Relaxed structures: F-43m SiGe(110) on Pm-3m KZnF3(100)

3 cells of SiGe(110) on 4 of KZnF3(100), with [001] along [011]; the film is strained by +3.2% and −2.7% in the plane and −0.5% along its normal. The learned potential PET-MAD placed the film on the substrate, for up to three pairs of terminations. DFT then relaxed up to 6 Å on each side of the interface, with the rest of the substrate held and the rest of the film rigid, and the same atoms of each slab alone.

The interface (F60Ge36H6K20Si36Zn20), relaxed in r2SCAN+rVV10:
178
Lattice="4.0344 4.0344 0 -8.0688 8.0688 0 0 0 57.6" pbc="T T F"
F 2.012 2.016 6.924
F -2.022 6.05 6.924
F 2.012 6.05 6.924
F -2.022 10.085 6.924
K -0.003 4.032 7.093
K 4.032 4.032 7.093
K -4.037 8.067 7.093
K -0.003 8.067 7.093
Zn 2.014 2.017 8.917
Zn -2.021 6.051 8.917
Zn 2.014 6.051 8.917
Zn -2.021 10.085 8.917
F -0.003 2.014 8.96
F -2.021 4.034 8.961
F 2.014 4.034 8.961
F -4.037 6.049 8.96
F -0.003 6.049 8.96
F -6.055 8.069 8.961
F -2.021 8.069 8.961
F -4.037 10.083 8.96
F 2.016 2.016 10.947
F -2.018 6.05 10.947
F 2.016 6.05 10.947
F -2.018 10.085 10.947
K -0.002 4.03 10.983
K -4.036 8.065 10.983
K -0.002 8.065 10.983
K -4.036 12.099 10.983
Zn -2.017 2.017 12.963
F 0 2.017 12.963
Zn 2.017 2.017 12.963
F -2.017 4.034 12.963
F 2.017 4.034 12.963
Zn -6.052 6.052 12.963
F -4.034 6.052 12.963
Zn -2.017 6.052 12.963
F 0 6.052 12.963
F -6.052 8.069 12.963
F -2.017 8.069 12.963
F -4.034 10.086 12.963
K 0 0 14.98
F -2.017 2.017 14.98
F 2.017 2.017 14.98
K -4.034 4.034 14.98
K 0 4.034 14.98
F -6.052 6.052 14.98
F -2.017 6.052 14.98
K -4.034 8.069 14.98
Zn -2.017 2.017 16.997
F 0 2.017 16.997
Zn 2.017 2.017 16.997
F -2.017 4.034 16.997
F 2.017 4.034 16.997
Zn -6.052 6.052 16.997
F -4.034 6.052 16.997
Zn -2.017 6.052 16.997
F 0 6.052 16.997
F -6.052 8.069 16.997
F -2.017 8.069 16.997
F -4.034 10.086 16.997
K 0 0 19.014
F -2.017 2.017 19.014
F 2.017 2.017 19.014
K -4.034 4.034 19.014
K 0 4.034 19.014
F -6.052 6.052 19.014
F -2.017 6.052 19.014
K -4.034 8.069 19.014
F 2.046 4.049 20.925
F 0.014 6.08 20.924
Zn -2.013 2.022 20.994
F -0.002 1.999 20.971
F -2.036 4.034 20.973
Zn -2.023 10.079 20.952
Zn 2.009 2.038 21.067
Zn -1.995 6.044 21.071
F -2.044 8.126 21.103
F -3.977 10.059 21.101
F -4.102 6.056 21.162
F -6.048 8 21.158
F 2.024 2.119 22.974
K 0.028 4.058 22.969
F 1.985 6.02 22.971
F -1.908 6.059 22.978
K -4.062 8.047 23.089
K -4.054 4.056 23.169
K -4.018 12.085 23.165
F -2.508 9.582 24.572
Zn -1.949 2.085 24.933
F -0.004 2.072 24.899
F -1.954 4.029 24.896
F 2.136 4.173 25.076
F 0.14 6.18 25.083
F -2.965 6.929 25.271
F -5.166 9.156 25.273
Zn 1.685 2.457 25.816
Zn -1.582 5.723 25.807
Zn -3.347 8.754 26.065
F -0.747 8.761 26.936
F -3.344 11.36 26.935
Ge 0.999 2.262 28.105
Ge -1.774 5.036 28.099
Ge -4.329 7.776 28.084
Si -4.109 5.404 28.266
Si -6.701 7.995 28.266
Si -1.217 2.82 28.575
Si 1.974 3.246 30.086
Ge 1.553 5.589 30.096
Si -0.79 6.008 30.084
Ge -1.12 8.369 30.126
Si -3.479 8.624 30.138
Ge -3.734 10.982 30.126
Ge 0.947 2.28 32.038
Si -1.417 2.618 32.044
Ge -1.754 4.982 32.038
Si -4.121 5.292 32.064
Ge -4.454 7.65 32.082
Si -6.811 7.982 32.064
Si 1.93 3.275 34
Ge 1.604 5.64 34.001
Si -0.759 5.965 34
Ge -1.086 8.33 34.001
Si -3.449 8.654 34
Ge -3.775 11.02 34.001
Ge 0.932 2.278 35.947
Si -1.432 2.603 35.947
Ge -1.758 4.968 35.947
Si -4.121 5.292 35.947
Ge -4.448 7.657 35.947
Si -6.811 7.982 35.947
Si 1.93 3.275 37.892
Ge 1.604 5.64 37.893
Si -0.759 5.965 37.892
Ge -1.086 8.33 37.893
Si -3.449 8.654 37.892
Ge -3.775 11.02 37.893
Ge 0.932 2.278 39.839
Si -1.432 2.603 39.839
Ge -1.758 4.968 39.839
Si -4.121 5.292 39.839
Ge -4.448 7.657 39.839
Si -6.811 7.982 39.839
Si 1.93 3.275 41.785
Ge 1.604 5.64 41.785
Si -0.759 5.965 41.785
Ge -1.086 8.33 41.785
Si -3.449 8.654 41.785
Ge -3.775 11.02 41.785
Ge 0.932 2.278 43.731
Si -1.432 2.603 43.731
Ge -1.758 4.968 43.731
Si -4.121 5.292 43.731
Ge -4.448 7.657 43.731
Si -6.811 7.982 43.731
Si 1.934 3.273 45.675
Ge 1.609 5.638 45.674
Si -0.756 5.963 45.675
Ge -1.08 8.328 45.674
Si -3.446 8.653 45.675
Ge -3.77 11.018 45.674
Ge 0.938 2.273 47.617
Si -1.421 2.604 47.616
Ge -1.751 4.963 47.617
Si -4.111 5.293 47.616
Ge -4.441 7.652 47.617
Si -6.8 7.983 47.616
Si 1.951 3.286 49.528
Ge 1.594 5.619 49.511
Si -0.739 5.975 49.528
Ge -1.095 8.308 49.511
Si -3.428 8.665 49.528
Ge -3.785 10.998 49.511
H -1.838 2.193 50.789
H 1.357 2.696 50.764
H -4.527 4.883 50.789
H -1.333 5.385 50.764
H -7.217 7.572 50.789
H -4.023 8.075 50.764

The strained slab of F-43m SiGe(110) alone (Ge36H6Si36), relaxed in r2SCAN+rVV10:
78
Lattice="4.0344 4.0344 0 -8.0688 8.0688 0 0 0 36" pbc="T T F"
Ge 1.09 2.443 6.582
Ge -1.6 5.133 6.582
Ge -4.289 7.822 6.581
Si -1.102 2.94 7.349
Si -3.793 5.63 7.348
Si -6.482 8.319 7.348
Si 1.938 3.285 8.722
Si -0.752 5.975 8.722
Si -3.442 8.665 8.722
Ge 1.603 5.641 8.769
Ge -1.086 8.331 8.769
Ge -3.776 11.02 8.769
Ge 0.974 2.322 10.707
Si -1.394 2.644 10.718
Ge -1.716 5.012 10.706
Si -4.084 5.334 10.718
Ge -4.405 7.702 10.706
Si -6.774 8.023 10.718
Si 1.962 3.311 12.667
Ge 1.635 5.676 12.667
Si -0.728 6.001 12.667
Ge -1.054 8.366 12.667
Si -3.418 8.69 12.667
Ge -3.744 11.055 12.667
Ge 0.963 2.314 14.613
Si -1.4 2.639 14.613
Ge -1.727 5.004 14.613
Si -4.09 5.328 14.613
Ge -4.416 7.693 14.613
Si -6.78 8.018 14.613
Si 1.962 3.311 16.559
Ge 1.635 5.676 16.559
Si -0.728 6.001 16.559
Ge -1.054 8.366 16.559
Si -3.418 8.69 16.559
Ge -3.744 11.055 16.559
Ge 0.963 2.314 18.505
Si -1.4 2.639 18.505
Ge -1.727 5.004 18.505
Si -4.09 5.328 18.505
Ge -4.416 7.693 18.505
Si -6.78 8.018 18.505
Si 1.962 3.311 20.451
Ge 1.635 5.676 20.451
Si -0.728 6.001 20.451
Ge -1.054 8.366 20.451
Si -3.418 8.69 20.451
Ge -3.744 11.055 20.451
Ge 0.963 2.314 22.398
Si -1.4 2.639 22.397
Ge -1.727 5.004 22.398
Si -4.09 5.328 22.397
Ge -4.416 7.693 22.398
Si -6.78 8.018 22.397
Si 1.965 3.309 24.341
Ge 1.641 5.674 24.34
Si -0.725 5.999 24.341
Ge -1.049 8.364 24.34
Si -3.414 8.688 24.341
Ge -3.739 11.053 24.34
Ge 0.969 2.309 26.283
Si -1.39 2.64 26.283
Ge -1.72 4.999 26.283
Si -4.079 5.329 26.283
Ge -4.41 7.688 26.283
Si -6.769 8.019 26.283
Si 1.982 3.321 28.194
Ge 1.626 5.654 28.178
Si -0.707 6.011 28.194
Ge -1.064 8.344 28.178
Si -3.397 8.701 28.194
Ge -3.754 11.034 28.178
H 1.388 2.731 29.431
H -1.302 5.421 29.431
H -3.991 8.111 29.431
H -1.806 2.229 29.455
H -4.496 4.918 29.455
H -7.186 7.608 29.455

The interface (F60Ge36H6K20Si36Zn20), relaxed in r2SCAN+rVV10:
178
Lattice="4.0344 4.0344 0 -8.0688 8.0688 0 0 0 57.6" pbc="T T F"
F -0.006 2.02 6.733
F -2.027 4.033 6.731
F 2.008 4.033 6.731
F -4.041 6.055 6.733
F -0.006 6.055 6.733
F -6.061 8.067 6.731
F -2.027 8.067 6.731
F -4.041 10.089 6.733
Zn 2.01 2.018 6.799
Zn -2.025 6.052 6.799
Zn 2.01 6.052 6.799
Zn -2.025 10.087 6.799
K -0.005 4.034 8.717
K 4.029 4.034 8.717
K -4.039 8.068 8.717
K -0.005 8.068 8.717
F 2.013 2.017 8.785
F -2.021 6.051 8.785
F 2.013 6.051 8.785
F -2.021 10.085 8.785
F -0.004 2.017 10.795
Zn 2.013 2.019 10.8
F -2.022 4.036 10.797
F 2.012 4.036 10.797
F -4.038 6.051 10.795
Zn -2.021 6.053 10.8
F -0.004 6.051 10.795
Zn 2.013 6.053 10.8
F -6.056 8.071 10.797
F -2.022 8.071 10.797
F -4.038 10.085 10.795
Zn -2.021 10.087 10.8
K 0 0 12.81
F -2.017 2.017 12.81
F 2.017 2.017 12.81
K -4.034 4.034 12.81
K 0 4.034 12.81
F -6.052 6.052 12.81
F -2.017 6.052 12.81
K -4.034 8.069 12.81
Zn -2.017 2.017 14.828
F 0 2.017 14.828
Zn 2.017 2.017 14.828
F -2.017 4.034 14.828
F 2.017 4.034 14.828
Zn -6.052 6.052 14.828
F -4.034 6.052 14.828
Zn -2.017 6.052 14.828
F 0 6.052 14.828
F -6.052 8.069 14.828
F -2.017 8.069 14.828
F -4.034 10.086 14.828
K 0 0 16.845
F -2.017 2.017 16.845
F 2.017 2.017 16.845
K -4.034 4.034 16.845
K 0 4.034 16.845
F -6.052 6.052 16.845
F -2.017 6.052 16.845
K -4.034 8.069 16.845
Zn -2.017 2.017 18.862
F 0 2.017 18.862
Zn 2.017 2.017 18.862
F -2.017 4.034 18.862
F 2.017 4.034 18.862
Zn -6.052 6.052 18.862
F -4.034 6.052 18.862
Zn -2.017 6.052 18.862
F 0 6.052 18.862
F -6.052 8.069 18.862
F -2.017 8.069 18.862
F -4.034 10.086 18.862
F -2.006 6.063 20.841
K -0.028 4.056 20.877
F 2.088 5.941 20.911
K -4.01 8.04 20.878
K -0.008 8.06 20.895
F -6.045 10.09 20.852
F -2.125 10.157 20.912
K -4.039 12.097 20.884
F -2.003 4.011 22.736
F -4.055 6.067 22.739
F -0.001 6.021 22.807
F -2.041 8.066 22.809
Zn -6.069 10.065 22.801
Zn -2.033 6.033 22.863
F 0.055 1.978 23.028
Zn 2.014 6.04 22.952
F -6.09 8.121 23.034
Zn -2.026 10.081 22.955
F 2.003 3.943 23.077
F -4.122 10.066 23.077
F -2.091 5.971 24.802
F -2.058 2.124 24.867
K -0.183 4.182 24.92
F -5.941 6.008 24.87
K -3.874 7.884 24.926
K -0.016 8.048 24.919
K -4.14 11.993 25.078
F 1.099 1.161 26.864
Ge 1.396 4.099 27.989
Ge -1.296 6.824 27.969
Ge -4.025 9.515 27.983
Si 1.696 1.75 28.316
Si -0.788 4.62 28.688
Si -3.501 7.333 28.686
Ge 0.583 0.634 30.095
Ge -2.121 3.296 30.114
Si 2.256 4.983 30.072
Ge -4.825 6 30.113
Si -0.437 7.684 30.093
Si -3.139 10.374 30.068
Si 1.582 1.633 32.047
Ge 1.276 4.003 32.04
Ge -1.42 6.7 32.048
Ge -4.116 9.396 32.038
Si -1.085 4.339 32.059
Si -3.782 7.034 32.059
Ge 0.59 0.642 33.997
Ge -2.1 3.331 33.997
Si 2.261 5.001 33.997
Ge -4.79 6.021 33.997
Si -0.429 7.69 33.997
Si -3.118 10.38 33.997
Si 1.588 1.639 35.943
Ge 1.262 4.004 35.943
Si -1.101 4.328 35.943
Ge -1.428 6.693 35.943
Si -3.791 7.018 35.943
Ge -4.117 9.383 35.943
Ge 0.59 0.642 37.889
Ge -2.1 3.331 37.889
Si 2.261 5.001 37.889
Ge -4.79 6.021 37.889
Si -0.429 7.69 37.889
Si -3.118 10.38 37.889
Si 1.588 1.639 39.835
Ge 1.262 4.004 39.835
Si -1.101 4.328 39.835
Ge -1.428 6.693 39.835
Si -3.791 7.018 39.835
Ge -4.117 9.383 39.835
Ge 0.59 0.642 41.781
Ge -2.1 3.331 41.781
Si 2.261 5.001 41.781
Ge -4.79 6.021 41.781
Si -0.429 7.69 41.781
Si -3.118 10.38 41.781
Si 1.588 1.639 43.727
Ge 1.262 4.004 43.727
Si -1.101 4.328 43.727
Ge -1.428 6.693 43.727
Si -3.791 7.018 43.727
Ge -4.117 9.383 43.727
Ge 0.595 0.64 45.67
Ge -2.095 3.329 45.67
Si 2.264 4.999 45.671
Ge -4.784 6.019 45.67
Si -0.426 7.689 45.671
Si -3.115 10.378 45.671
Si 1.599 1.64 47.613
Ge 1.269 3.999 47.613
Si -1.091 4.329 47.613
Ge -1.421 6.688 47.613
Si -3.78 7.019 47.613
Ge -4.111 9.378 47.613
Ge 0.58 0.62 49.508
Ge -2.11 3.31 49.508
Si 2.281 5.011 49.524
Ge -4.799 5.999 49.508
Si -0.408 7.701 49.524
Si -3.098 10.39 49.524
H 1.182 1.229 50.785
H -1.507 3.918 50.785
H 1.687 4.421 50.761
H -4.197 6.608 50.785
H -1.003 7.111 50.761
H -3.692 9.8 50.761
